Relaxed crystal structures

Hg2SiS4 (I-42m), relaxed in r2SCAN+rVV10:
{"group": "I-42m", "cell": {"a": 5.854, "c": 9.874}, "sites": [["Hg", "4d", 0, 0.5, 0.25], ["Si", "2a", 0, 0, 0], ["S", "8i", 0.2275, 0.2275, 0.1006]]}

Hg2SiS4 (I-4), relaxed in r2SCAN+rVV10:
{"group": "I-4", "cell": {"a": 5.431, "c": 10.742}, "sites": [["Si", "2a", 0, 0, 0], ["Hg", "2b", 0, 0, 0.5], ["Hg", "2c", 0, 0.5, 0.25], ["S", "8g", 0.2457, 0.1842, 0.1241]]}

Na2HgSiSe4 (I-42m), relaxed in r2SCAN+rVV10:
{"group": "I-42m", "cell": {"a": 7.482, "c": 6.732}, "sites": [["Na", "4c", 0, 0.5, 0], ["Hg", "2a", 0, 0, 0], ["Si", "2b", 0, 0, 0.5], ["Se", "8i", 0.1739, 0.1739, 0.2962]]}

Na2HgSiTe4 (C2), no spin, relaxed in r2SCAN+rVV10:
{"group": "C2", "cell": {"a": 9.436, "b": 9.794, "c": 7.151, "beta": 129.06}, "sites": [["Na", "2a", 0, 0, 0], ["Na", "2b", 0, 0.2272, 0.5], ["Hg", "2a", 0, 0.378, 0], ["Si", "2b", 0, 0.6475, 0.5], ["Te", "4c", 0.191, 0.765, 0.9074], ["Te", "4c", 0.2066, 0.5117, 0.4651]]}
